Relaxed structures from a DFT study of O2 on S's site in free-standing monolayer 1T-ZrS2

They can include metastable forms and reference structures, such as a clean host or a free molecule. Learned potentials proposed many of the starting structures, and made any amorphous part.

A slab (O2S71Zr36, charge +2), relaxed in r2SCAN+rVV10:
109
Lattice="22.0701 0 0 -11.035 19.1132 0 0 0 19" pbc="T T F"
S 20.14 0.937 7.565
S 1.913 1.029 7.638
S -0.025 4.344 7.637
S 18.346 4.237 7.68
S 11.012 16.979 7.746
S 16.513 0.956 7.789
S 5.561 1.085 7.845
S 16.559 7.36 7.805
S -1.84 7.451 7.753
S 1.936 7.502 7.839
S -3.668 10.643 7.765
S 14.632 10.617 7.819
S -5.521 13.819 7.804
S 12.824 13.785 7.821
S 7.32 16.883 7.822
S -7.346 16.974 7.779
S 9.218 1.082 7.943
S 3.661 4.269 7.863
S 14.763 4.266 7.938
S 12.75 7.472 7.855
S 0.065 10.626 7.907
S 9.156 13.744 7.9
S -1.811 13.824 7.87
S -3.655 17.014 7.876
S 0.022 17.007 7.937
S 3.67 16.967 7.943
S 12.884 1.077 7.954
S 7.364 4.272 7.968
S 11.045 4.265 8.002
S 5.507 7.431 8.015
S 9.183 7.423 8.028
S 3.683 10.59 8.029
S 7.328 10.579 8.034
S 10.982 10.583 7.954
S 5.503 13.749 7.976
S 1.87 13.792 7.958
Zr 20.29 3.008 8.926
Zr 0.148 6.454 9.026
Zr 0.013 0.071 9.093
Zr 16.648 3.036 9.102
Zr 1.708 3.107 9.135
Zr 14.534 6.504 9.113
Zr -3.613 6.433 9.16
Zr -5.537 9.597 9.152
Zr -1.842 9.606 9.23
Zr -7.358 12.776 9.228
Zr -3.694 12.766 9.246
Zr 12.861 15.946 9.194
Zr 7.366 19.009 9.181
Zr -7.368 19.111 9.176
Zr 5.476 3.157 9.303
Zr -0.018 12.764 9.336
Zr 11.016 12.765 9.33
Zr -5.525 15.944 9.266
Zr -1.847 15.941 9.334
Zr 9.214 15.918 9.251
Zr 7.35 -0.001 9.351
Zr 11.036 0.005 9.388
Zr 9.19 3.163 9.398
Zr 12.91 3.176 9.408
Zr 3.704 6.31 9.404
Zr 7.336 6.356 9.446
Zr 12.835 9.636 9.395
Zr 3.681 12.743 9.444
Zr 7.352 12.73 9.439
Zr 1.83 15.918 9.384
Zr 5.512 15.89 9.378
Zr 3.662 19.074 9.388
Zr 10.967 6.348 9.484
Zr 5.506 9.546 9.508
Zr 1.845 9.604 9.472
Zr 9.175 9.559 9.477
O -0.056 2.1 9.728
O -2.088 4.948 10.112
S 18.576 2.076 10.539
S 3.522 2.116 10.639
S 1.648 5.222 10.63
S -3.714 8.515 10.602
S -9.267 18.12 10.594
S 9.27 18.113 10.608
S 14.847 2.144 10.733
S -0.087 8.36 10.676
S 14.761 8.465 10.667
S -5.531 11.658 10.651
S -1.888 11.654 10.714
S -3.713 14.85 10.718
S -7.388 14.884 10.669
S 11.056 14.914 10.708
S -5.583 18.058 10.701
S 5.591 18.065 10.745
S 7.303 2.117 10.79
S 11.065 2.132 10.836
S 5.459 5.245 10.838
S 13.001 5.372 10.774
S 12.906 11.727 10.762
S -0.029 14.859 10.796
S 3.679 14.876 10.846
S 7.405 14.905 10.787
S -1.856 18.048 10.795
S 1.851 18.053 10.83
S 17.015 5.03 10.916
S 9.186 5.282 10.892
S 3.622 8.427 10.871
S 7.349 8.465 10.914
S 11.069 8.507 10.864
S 1.785 11.684 10.86
S 5.512 11.688 10.901
S 9.226 11.712 10.853
S -3.039 5.293 11.435

A slab (O2S71Zr36, charge +2), relaxed in r2SCAN+rVV10:
109
Lattice="22.0701 0 0 -11.035 19.1132 0 0 0 19" pbc="T T F"
S 0.482 1.228 7.676
S 20.51 1.234 8.061
S 9.209 1.073 8.244
S 3.571 4.17 8.151
S 7.39 4.264 8.202
S -0.206 4.448 8.164
S 5.523 7.436 8.242
S 1.794 7.483 8.213
S 0.013 16.994 8.241
S 5.429 0.954 8.277
S 12.891 1.099 8.255
S 16.663 1.06 8.323
S 11.04 4.263 8.321
S 14.733 4.272 8.341
S 9.193 7.44 8.337
S -1.917 7.497 8.303
S -0.027 10.628 8.289
S 3.692 10.633 8.273
S 7.378 10.638 8.349
S -1.857 13.782 8.288
S 1.859 13.796 8.262
S 5.57 13.796 8.306
S -3.699 16.942 8.286
S 3.725 16.993 8.257
S 18.429 4.254 8.36
S 12.871 7.446 8.385
S 16.524 7.45 8.371
S -3.72 10.622 8.351
S 11.036 10.632 8.405
S 14.693 10.624 8.416
S -5.549 13.768 8.366
S 12.866 13.81 8.434
S 9.229 13.852 8.416
S -7.364 16.931 8.372
S 7.428 17.037 8.368
S 11.077 17.087 8.503
Zr 5.557 3.216 9.481
Zr 1.549 3.265 9.464
Zr 14.689 0.026 9.646
Zr 3.637 6.363 9.565
Zr -3.612 19.103 9.646
O 2.536 1.427 9.727
Zr 9.213 3.187 9.739
Zr 7.335 6.382 9.729
Zr -0.035 6.473 9.691
Zr 1.837 9.583 9.698
Zr 5.503 9.556 9.724
Zr 3.682 12.736 9.727
Zr 0.012 12.754 9.706
Zr -1.805 15.917 9.68
Zr 1.861 15.926 9.669
Zr 5.527 15.879 9.704
Zr 0.019 19.106 9.686
Zr 12.888 3.206 9.764
Zr 16.575 3.216 9.756
Zr 11.023 6.373 9.788
Zr 14.706 6.378 9.825
Zr 18.363 6.407 9.771
Zr -1.851 9.583 9.775
Zr 9.185 9.551 9.803
Zr 16.536 9.564 9.842
Zr -3.657 12.707 9.782
Zr 7.373 12.744 9.82
Zr -5.447 15.807 9.801
Zr -7.175 18.852 9.84
Zr -1.784 3.272 9.873
Zr 12.863 9.547 9.853
Zr 11.026 12.729 9.861
Zr 14.701 12.721 9.884
Zr 12.838 15.888 9.888
Zr 9.234 15.963 9.852
Zr 7.258 19.034 9.877
Zr 0.124 0.176 9.963
O -0.046 2.253 10.457
S 3.482 2.121 11.049
S 1.768 5.247 11.008
S 5.419 5.209 11.038
S 7.261 2.133 11.057
S 3.65 8.416 11.096
S 0.03 14.889 11.131
S 3.686 14.888 11.146
S -1.824 18.061 11.12
S 1.869 18.062 11.112
S 11.018 2.101 11.154
S 14.728 2.097 11.157
S 18.477 2.125 11.173
S 9.139 5.282 11.178
S 12.856 5.285 11.23
S 16.565 5.295 11.232
S -1.803 5.365 11.22
S -3.664 8.5 11.24
S 0.015 8.539 11.174
S 7.303 8.452 11.189
S -1.808 11.714 11.203
S 1.849 11.69 11.155
S 5.492 11.661 11.188
S -3.612 14.874 11.211
S 7.341 14.898 11.229
S 5.5 18.049 11.202
S 9.261 18.218 11.23
S 11.001 8.47 11.255
S 14.708 8.482 11.279
S -5.486 11.684 11.272
S 9.171 11.665 11.27
S 12.861 11.671 11.305
S -7.316 14.867 11.28
S 11.02 14.872 11.324
S -5.4 18.021 11.252
S -9.151 18.053 11.296

A slab (O2S71Zr36), relaxed in r2SCAN+rVV10:
109
Lattice="22.0701 0 0 -11.035 19.1132 0 0 0 19" pbc="T T F"
S 1.401 1.316 7.526
S 20.08 1.06 8.125
S -0.073 4.379 8.123
S 16.492 1.075 8.325
S 3.717 4.168 8.257
S 18.383 4.253 8.285
S 5.521 7.414 8.307
S -1.881 7.481 8.322
S 1.844 7.457 8.28
S 3.671 10.627 8.336
S 7.358 10.619 8.329
S 5.508 13.808 8.337
S 9.214 13.812 8.309
S 7.34 16.976 8.283
S 11.124 16.996 8.257
S 12.843 1.064 8.425
S 7.343 4.198 8.411
S 11.019 4.233 8.421
S 14.689 4.258 8.382
S 9.199 7.421 8.364
S 12.869 7.436 8.395
S 16.532 7.45 8.381
S -3.695 10.647 8.423
S -0.021 10.64 8.379
S 11.048 10.623 8.364
S 14.719 10.641 8.421
S 1.818 13.818 8.395
S 12.911 13.842 8.41
S 3.65 16.999 8.381
S 5.453 0.976 8.545
S 9.175 1.048 8.469
S -5.515 13.831 8.468
S -1.856 13.823 8.455
S -3.685 16.994 8.503
S -0.023 16.997 8.456
S -7.314 17.091 8.545
O 2.124 0.901 9.016
Zr 0.06 0.149 9.473
Zr 1.74 3.062 9.475
Zr -1.754 3.138 9.641
Zr 18.415 0.014 9.688
Zr 0.001 6.346 9.683
Zr 3.647 6.328 9.691
Zr 9.218 15.979 9.692
Zr 14.731 0.009 9.831
Zr 16.577 3.19 9.755
Zr 18.401 6.35 9.754
Zr 7.334 6.359 9.778
Zr 11.03 6.377 9.83
Zr 14.719 6.369 9.833
Zr -1.838 9.539 9.829
Zr 1.834 9.547 9.774
Zr 5.509 9.546 9.759
Zr 9.186 9.562 9.782
Zr 12.867 9.561 9.83
Zr 3.684 12.74 9.792
Zr 7.363 12.757 9.76
Zr 11.034 12.768 9.778
Zr 5.524 15.938 9.775
Zr 7.391 0.01 9.927
Zr 11.055 0.002 9.905
Zr 5.474 3.161 9.87
Zr 9.186 3.2 9.885
Zr 12.879 3.189 9.86
Zr 16.552 9.552 9.858
Zr -3.669 12.726 9.903
Zr 0.004 12.738 9.851
Zr 14.697 12.745 9.885
Zr -5.508 15.895 9.926
Zr -1.832 15.925 9.925
Zr 1.846 15.928 9.852
Zr -9.197 15.976 9.869
O -0.005 2.126 10.215
Zr -7.277 19.067 10.193
S 1.785 5.151 11.032
S 9.31 18.179 11.033
S 18.488 2.136 11.135
S -1.8 5.224 11.133
S 5.461 5.34 11.213
S 16.583 5.293 11.226
S 0.014 8.45 11.199
S 3.669 8.434 11.172
S 7.337 8.497 11.21
S 1.865 11.653 11.243
S 5.534 11.671 11.205
S 9.185 11.698 11.211
S 3.716 14.858 11.244
S 7.406 14.905 11.174
S 10.982 14.901 11.214
S 5.564 18.063 11.202
S 11.042 2.142 11.318
S 14.757 2.139 11.254
S 3.544 2.248 11.273
S 7.333 2.154 11.332
S 9.166 5.341 11.273
S 12.871 5.324 11.279
S -3.668 8.452 11.253
S 11.01 8.51 11.254
S 14.701 8.492 11.279
S -5.529 11.667 11.317
S -1.824 11.66 11.301
S 12.833 11.691 11.272
S 0.03 14.849 11.317
S -7.394 14.873 11.331
S 1.866 18.05 11.303
S -9.37 18.107 11.272
S -3.671 14.852 11.363
S -1.823 18.053 11.364
S -5.456 18.016 11.474

A slab (O2S71Zr36), relaxed in r2SCAN+rVV10:
109
Lattice="22.0701 0 0 -11.035 19.1132 0 0 0 19" pbc="T T F"
S 1.945 1.011 7.744
S 20.19 0.969 7.742
S 0.056 4.359 7.832
S 11.05 16.977 7.844
S 5.572 1.071 7.906
S 16.554 1.086 7.927
S 3.674 4.24 7.916
S 9.195 13.79 7.931
S 12.875 13.787 7.931
S -7.323 16.95 7.887
S -3.653 16.984 7.947
S 7.351 16.969 7.906
S 9.219 1.064 7.956
S 12.889 1.066 7.954
S 7.357 4.247 7.957
S 11.04 4.249 7.962
S 14.736 4.263 7.954
S 18.487 4.287 7.976
S -1.792 7.393 8.031
S 5.486 7.41 7.982
S 9.179 7.429 7.97
S 12.858 7.444 7.97
S 16.486 7.513 7.95
S -3.682 10.608 7.998
S -0.007 10.608 7.988
S 3.669 10.603 7.983
S 7.342 10.604 7.97
S 11.025 10.612 7.966
S 14.704 10.63 7.989
S -5.51 13.79 7.958
S -1.822 13.796 7.974
S 1.841 13.796 7.977
S 5.514 13.794 7.959
S 0.018 16.991 7.965
S 3.685 16.991 7.956
S 1.742 7.364 8.084
Zr 0.048 0.056 9.214
Zr -1.644 3.023 9.203
Zr 1.77 3.105 9.247
Zr 18.299 6.451 9.279
Zr -9.195 15.938 9.316
Zr 9.216 15.941 9.325
Zr -7.328 19.103 9.267
Zr 7.371 19.099 9.315
Zr 7.372 0 9.386
Zr 11.049 0.002 9.406
Zr 14.737 0.011 9.388
Zr 5.493 3.18 9.375
Zr 9.193 3.182 9.4
Zr 12.891 3.182 9.386
Zr 16.613 3.207 9.375
Zr 3.627 6.337 9.409
Zr 7.329 6.355 9.411
Zr 11.012 6.372 9.399
Zr 14.671 6.371 9.419
Zr 1.825 9.499 9.419
Zr 5.501 9.538 9.419
Zr -1.825 9.565 9.435
Zr 9.179 9.553 9.411
Zr 12.855 9.57 9.42
Zr 0.02 12.736 9.438
Zr 3.672 12.72 9.416
Zr 7.353 12.741 9.393
Zr -7.364 12.76 9.406
Zr -3.665 12.75 9.402
Zr 11.027 12.75 9.386
Zr -5.503 15.927 9.378
Zr -1.824 15.927 9.397
Zr 1.856 15.929 9.406
Zr 5.525 15.916 9.386
Zr -5.538 9.597 9.464
Zr -0.122 6.255 9.661
O 0.055 2.046 9.905
O -1.287 4.62 10.529
S 3.61 2.088 10.74
S 18.543 2.137 10.725
S -9.222 18.108 10.71
S 9.281 18.111 10.717
S 7.346 2.118 10.824
S 11.054 2.13 10.835
S 14.762 2.14 10.816
S 1.849 5.144 10.85
S 5.504 5.272 10.842
S 9.189 5.301 10.844
S 12.865 5.303 10.844
S 16.546 5.317 10.802
S 5.526 11.676 10.847
S 9.196 11.691 10.835
S 12.86 11.702 10.845
S -7.374 14.903 10.808
S -3.674 14.878 10.836
S 3.699 14.872 10.84
S 7.393 14.887 10.805
S 11.045 14.902 10.786
S -5.533 18.062 10.787
S -1.829 18.056 10.836
S 1.867 18.063 10.836
S 5.567 18.07 10.8
S -3.703 8.506 10.869
S 0.006 8.547 10.907
S 3.675 8.459 10.862
S 7.349 8.482 10.852
S 11.02 8.492 10.851
S 14.689 8.498 10.864
S -5.524 11.719 10.866
S -1.842 11.689 10.865
S 1.85 11.678 10.861
S 0.012 14.876 10.851
S -2.107 5.917 11.258

A slab (O2S71Zr36), relaxed in r2SCAN+rVV10:
109
Lattice="22.0701 0 0 -11.035 19.1132 0 0 0 19" pbc="T T F"
S 20.158 0.928 7.565
S 1.93 1.021 7.671
S 0.065 4.414 7.72
S 16.524 1.057 7.841
S 18.358 4.315 7.797
S -7.329 16.963 7.82
S 7.34 16.951 7.822
S 11.038 16.985 7.763
S 5.563 1.092 7.875
S 9.209 1.084 7.948
S 12.869 1.086 7.941
S 3.664 4.27 7.896
S 14.706 4.274 7.944
S 11.035 10.582 7.939
S 14.717 10.599 7.937
S -5.505 13.792 7.898
S -1.829 13.806 7.932
S 1.845 13.8 7.935
S 5.519 13.783 7.915
S 9.193 13.769 7.873
S 12.874 13.778 7.863
S -3.659 17.004 7.906
S 0.009 17.008 7.93
S 3.674 16.988 7.907
S 11.043 4.25 7.985
S 7.354 4.256 7.966
S 5.477 7.405 7.992
S 9.191 7.409 7.985
S 12.902 7.406 7.985
S 16.645 7.383 8.046
S -3.654 10.609 7.96
S -0.011 10.613 7.974
S 3.685 10.604 7.965
S 7.347 10.584 7.959
S -1.836 7.436 8.064
S 1.754 7.396 8.053
Zr -1.742 3.017 8.878
Zr 0.022 0.076 9.129
Zr 3.685 0.003 9.213
Zr 1.705 3.118 9.156
Zr 16.616 3.187 9.25
Zr -9.2 15.934 9.232
Zr 9.218 15.934 9.24
Zr 7.345 19.077 9.221
Zr 14.715 0.011 9.341
Zr -7.348 12.737 9.339
Zr 11.041 12.74 9.327
Zr -5.518 15.932 9.317
Zr 5.519 15.907 9.325
Zr 7.359 0.006 9.362
Zr 11.038 0.008 9.387
Zr 5.468 3.18 9.358
Zr 9.188 3.188 9.413
Zr 12.898 3.189 9.422
Zr 3.631 6.34 9.415
Zr 7.338 6.355 9.423
Zr 11.046 6.363 9.427
Zr 14.756 6.369 9.427
Zr -5.495 9.535 9.386
Zr 1.83 9.54 9.403
Zr 5.507 9.542 9.424
Zr 9.196 9.544 9.401
Zr 12.886 9.552 9.393
Zr 3.675 12.73 9.383
Zr 7.363 12.736 9.359
Zr -3.684 12.752 9.37
Zr 0.011 12.752 9.385
Zr -1.836 15.932 9.355
Zr 1.846 15.934 9.36
Zr -3.566 6.304 9.541
Zr -1.84 9.591 9.463
Zr -0.088 6.34 9.569
O -0.046 2.086 9.751
O -1.744 4.91 10.034
S 18.61 2.151 10.564
S -9.261 18.12 10.626
S 9.265 18.122 10.62
S 3.55 2.097 10.677
S -7.39 14.904 10.732
S 7.4 14.899 10.745
S 11.042 14.908 10.711
S -5.565 18.065 10.736
S 5.581 18.074 10.732
S 7.317 2.118 10.812
S 11.044 2.12 10.842
S 14.796 2.12 10.774
S 1.757 5.117 10.802
S 16.606 5.213 10.839
S 5.477 5.272 10.842
S 11.044 8.501 10.845
S 14.723 8.497 10.845
S -5.53 11.714 10.803
S -1.842 11.734 10.847
S 1.85 11.708 10.832
S 5.53 11.693 10.824
S 9.211 11.702 10.8
S 12.874 11.705 10.791
S -3.693 14.891 10.787
S 0.006 14.889 10.808
S 3.703 14.886 10.796
S -1.846 18.056 10.807
S 1.866 18.059 10.803
S 9.189 5.303 10.861
S 12.899 5.302 10.864
S 3.668 8.467 10.855
S 7.356 8.489 10.853
S -3.707 8.571 10.884
S 0.034 8.581 10.898
S -1.868 5.874 11.435

A slab (O2S71Zr36, charge +1, net moment 1 μB), relaxed in r2SCAN+rVV10:
109
Lattice="22.0701 0 0 -11.035 19.1132 0 0 0 19" pbc="T T F"
S 20.195 0.97 7.746
S 1.944 1.013 7.756
S 0.054 4.363 7.845
S 11.05 16.977 7.85
S 5.567 1.07 7.905
S 9.215 1.059 7.941
S 12.888 1.059 7.932
S 16.558 1.081 7.91
S 3.663 4.243 7.924
S 7.349 4.247 7.942
S 11.035 4.247 7.931
S 14.736 4.257 7.919
S 9.172 7.434 7.949
S 12.855 7.45 7.935
S 16.493 7.516 7.915
S 9.192 13.791 7.93
S 12.873 13.789 7.925
S -7.324 16.95 7.891
S -3.655 16.982 7.945
S 3.686 16.987 7.947
S 7.353 16.967 7.904
S 18.495 4.282 7.961
S -1.781 7.391 8.024
S 5.477 7.412 7.981
S -3.675 10.612 7.979
S -0.001 10.608 7.985
S 3.667 10.601 7.985
S 7.335 10.606 7.967
S 11.02 10.616 7.951
S 14.703 10.635 7.965
S -5.509 13.794 7.952
S -1.819 13.796 7.967
S 1.842 13.794 7.972
S 5.514 13.793 7.958
S 0.017 16.987 7.955
S 1.74 7.363 8.095
Zr 0.046 0.054 9.224
Zr -1.643 3.023 9.212
Zr 1.771 3.106 9.266
Zr 18.296 6.451 9.253
Zr -9.194 15.938 9.319
Zr 9.216 15.94 9.328
Zr -7.333 19.103 9.274
Zr 7.371 19.101 9.309
Zr 7.371 -0.001 9.381
Zr 11.05 0.003 9.389
Zr 14.736 0.013 9.374
Zr 5.496 3.18 9.369
Zr 9.196 3.182 9.377
Zr 12.893 3.183 9.354
Zr 16.616 3.207 9.351
Zr 3.627 6.339 9.422
Zr 7.33 6.356 9.395
Zr 11.013 6.371 9.367
Zr 14.671 6.37 9.372
Zr 1.825 9.502 9.426
Zr 5.503 9.538 9.423
Zr -5.538 9.598 9.435
Zr -1.826 9.564 9.425
Zr 9.182 9.553 9.399
Zr 12.858 9.569 9.396
Zr 0.019 12.736 9.433
Zr 3.674 12.723 9.415
Zr 7.354 12.741 9.395
Zr 11.029 12.75 9.38
Zr -7.363 12.76 9.395
Zr -3.666 12.75 9.392
Zr -5.504 15.927 9.382
Zr -1.824 15.927 9.393
Zr 1.856 15.929 9.399
Zr 5.526 15.919 9.382
Zr -0.123 6.256 9.676
O 0.052 2.046 9.914
O -1.3 4.627 10.535
S 3.618 2.09 10.747
S 18.529 2.14 10.719
S -9.219 18.1 10.717
S 9.277 18.111 10.721
S 7.354 2.122 10.814
S 11.057 2.135 10.812
S 14.758 2.146 10.792
S 5.514 5.272 10.838
S 9.198 5.302 10.821
S 12.871 5.306 10.809
S 16.542 5.323 10.772
S -3.708 8.504 10.848
S 7.355 8.479 10.845
S 11.026 8.486 10.828
S 14.692 8.491 10.832
S 5.527 11.678 10.849
S 9.2 11.686 10.831
S 12.863 11.694 10.832
S -7.372 14.894 10.807
S -3.67 14.873 10.833
S 0.014 14.877 10.846
S 3.699 14.875 10.837
S 7.392 14.888 10.807
S 11.045 14.897 10.787
S -5.527 18.062 10.79
S -1.823 18.058 10.828
S 1.868 18.067 10.824
S 5.564 18.073 10.793
S 1.849 5.146 10.864
S 3.676 8.462 10.87
S 0 8.551 10.908
S -5.522 11.71 10.851
S -1.843 11.688 10.858
S 1.851 11.682 10.862
S -2.125 5.924 11.254

A slab (O2S71Zr36, charge +1, net moment 1 μB), relaxed in r2SCAN+rVV10:
109
Lattice="22.0701 0 0 -11.035 19.1132 0 0 0 19" pbc="T T F"
S 1.944 0.975 7.819
S 20.188 0.968 7.837
S 0.078 4.286 7.77
S 3.712 4.236 7.949
S 16.379 7.536 7.901
S 5.582 1.048 7.986
S 16.561 1.055 8.026
S 7.382 4.255 8.043
S 14.717 4.26 8.014
S 18.478 4.257 7.961
S -1.819 7.404 7.99
S 1.869 7.433 8.025
S 12.812 7.46 8.049
S -3.686 10.626 8.023
S 14.65 10.66 8.04
S -5.52 13.796 8.047
S -7.333 16.938 7.994
S 11.033 16.983 7.984
S 9.231 1.054 8.059
S 12.896 1.053 8.066
S 11.041 4.256 8.063
S 5.526 7.442 8.076
S 9.181 7.449 8.088
S 0.026 10.596 8.091
S 3.662 10.598 8.138
S 7.334 10.624 8.129
S 10.993 10.633 8.091
S -1.814 13.792 8.073
S 1.856 13.787 8.121
S 5.51 13.794 8.131
S 9.174 13.803 8.093
S 12.846 13.802 8.05
S -3.646 16.972 8.054
S 0.03 16.977 8.091
S 3.694 16.979 8.106
S 7.347 16.974 8.065
Zr 18.226 6.471 9.129
Zr -1.643 3.031 9.225
Zr 0.052 0.067 9.329
Zr 1.804 3.091 9.267
Zr 0.086 6.316 9.331
Zr 5.519 3.16 9.42
Zr 16.59 3.199 9.391
Zr -9.199 15.946 9.445
Zr -7.323 19.094 9.359
Zr 14.73 0.009 9.513
Zr 9.201 3.174 9.494
Zr 12.883 3.182 9.477
Zr 3.708 6.314 9.458
Zr 7.357 6.357 9.512
Zr 11.007 6.374 9.517
Zr 14.639 6.394 9.454
Zr -1.859 9.559 9.457
Zr 12.835 9.584 9.512
Zr 16.496 9.619 9.453
Zr 0 12.731 9.533
Zr -3.682 12.753 9.477
Zr 11.02 12.761 9.529
Zr 14.691 12.772 9.495
Zr -5.506 15.926 9.482
Zr -1.825 15.923 9.514
Zr 1.851 15.924 9.55
Zr 9.216 15.95 9.487
Zr -3.655 19.102 9.484
Zr 0.017 19.11 9.518
Zr 7.375 19.105 9.454
Zr 1.841 9.539 9.58
Zr 5.512 9.542 9.571
Zr 9.178 9.563 9.555
Zr 3.682 12.733 9.578
Zr 7.355 12.747 9.574
Zr 5.527 15.925 9.556
O 0.054 2.094 9.958
O -1.285 4.839 10.466
S 3.604 2.111 10.793
S 18.575 2.221 10.781
S 1.811 5.174 10.796
S 16.575 5.354 10.803
S -3.743 8.465 10.811
S -9.215 18.129 10.821
S 7.34 2.119 10.906
S 11.061 2.134 10.936
S 14.789 2.174 10.897
S 5.496 5.255 10.912
S 12.887 5.313 10.925
S -0.062 8.344 10.881
S 14.704 8.501 10.903
S -1.864 11.633 10.929
S -5.53 11.686 10.918
S -7.37 14.898 10.916
S -3.68 14.852 10.932
S 11.052 14.913 10.932
S -5.533 18.063 10.884
S -1.83 18.05 10.945
S 5.573 18.1 10.943
S 9.289 18.149 10.851
S 9.189 5.292 10.952
S 3.66 8.412 10.962
S 7.349 8.463 10.985
S 11.031 8.493 10.968
S 1.818 11.643 11
S 5.516 11.666 11.011
S 9.203 11.69 10.992
S 12.87 11.699 10.953
S -0.001 14.85 10.971
S 3.689 14.869 11
S 7.393 14.902 10.974
S 1.867 18.069 10.964
S -2.489 5.636 11.23

A slab (O2S71Zr36, charge +1, net moment 1 μB), relaxed in r2SCAN+rVV10:
109
Lattice="22.0701 0 0 -11.035 19.1132 0 0 0 19" pbc="T T F"
S 1.844 7.475 7.846
S 1.89 0.945 7.916
S 20.158 1.011 7.898
S -1.902 7.485 7.947
S 5.528 1.064 8.027
S 16.531 1.063 8.036
S 18.434 4.227 8.028
S 0.088 4.265 7.955
S 5.605 7.488 7.958
S -0.044 10.655 7.976
S 3.727 10.658 7.975
S 1.84 13.831 8.024
S -7.349 16.916 8.032
S 7.354 16.958 8.032
S 11.03 16.96 8.007
S 9.192 1.065 8.069
S 12.872 1.069 8.082
S 3.545 4.202 8.088
S 7.333 4.251 8.076
S 11.035 4.254 8.098
S 14.722 4.25 8.082
S 9.2 7.433 8.108
S 12.877 7.431 8.115
S 16.562 7.423 8.091
S -3.709 10.616 8.07
S 7.395 10.625 8.076
S 11.043 10.6 8.123
S 14.713 10.598 8.123
S -5.529 13.774 8.086
S -1.865 13.812 8.053
S 5.544 13.812 8.053
S 9.211 13.78 8.075
S 12.873 13.77 8.093
S -3.687 16.982 8.064
S -0.005 17.005 8.064
S 3.681 17.001 8.063
Zr -0.071 6.453 9.198
Zr 3.753 6.455 9.199
Zr 1.844 9.602 9.316
Zr 22.041 0.034 9.376
Zr -1.735 3.104 9.404
Zr -7.347 19.049 9.411
Zr 7.359 19.102 9.418
Zr 11.032 0.005 9.52
Zr 14.716 0.003 9.518
Zr 1.722 2.96 9.466
Zr 5.466 3.172 9.484
Zr 9.178 3.172 9.503
Zr 12.88 3.176 9.527
Zr 16.588 3.168 9.465
Zr 18.383 6.326 9.501
Zr 7.381 6.358 9.532
Zr 11.046 6.362 9.548
Zr 14.719 6.358 9.531
Zr -1.855 9.601 9.469
Zr 5.538 9.607 9.471
Zr 11.038 12.738 9.548
Zr -3.685 12.752 9.52
Zr 0.004 12.768 9.452
Zr 3.677 12.77 9.452
Zr 7.367 12.762 9.52
Zr -5.517 15.909 9.516
Zr -1.84 15.936 9.496
Zr 1.839 15.945 9.49
Zr 5.517 15.934 9.501
Zr 9.203 15.932 9.475
Zr 12.856 15.919 9.491
Zr -3.687 19.108 9.497
Zr 16.553 9.544 9.56
Zr 9.205 9.558 9.568
Zr 12.879 9.553 9.575
Zr 14.712 12.734 9.556
O -0.041 2.035 10.078
S -1.699 5.283 10.794
S 5.388 5.357 10.846
S 0.049 8.46 10.792
S 3.627 8.46 10.794
S 1.84 11.646 10.849
S 3.639 2.042 10.885
S 7.311 2.131 10.93
S 14.754 2.131 10.942
S 18.497 2.123 10.87
S 16.603 5.281 10.945
S -3.623 8.466 10.929
S 7.31 8.495 10.947
S -1.809 11.668 10.922
S 5.492 11.676 10.923
S 0.004 14.856 10.921
S 3.675 14.857 10.923
S 7.365 14.881 10.941
S 11.026 14.886 10.949
S -5.538 18.045 10.92
S 1.84 18.05 10.949
S -9.25 18.092 10.864
S -1.852 18.053 10.943
S 5.548 18.063 10.92
S 9.229 18.096 10.871
S 11.023 2.128 10.956
O 1.596 4.329 11.038
S 9.166 5.299 10.97
S 12.887 5.298 10.978
S 11.03 8.479 11.001
S 14.732 8.468 10.993
S -5.5 11.672 10.981
S 9.184 11.687 10.984
S 12.873 11.678 10.999
S -7.372 14.876 10.957
S -3.67 14.861 10.953
S 1.852 5.894 11.154
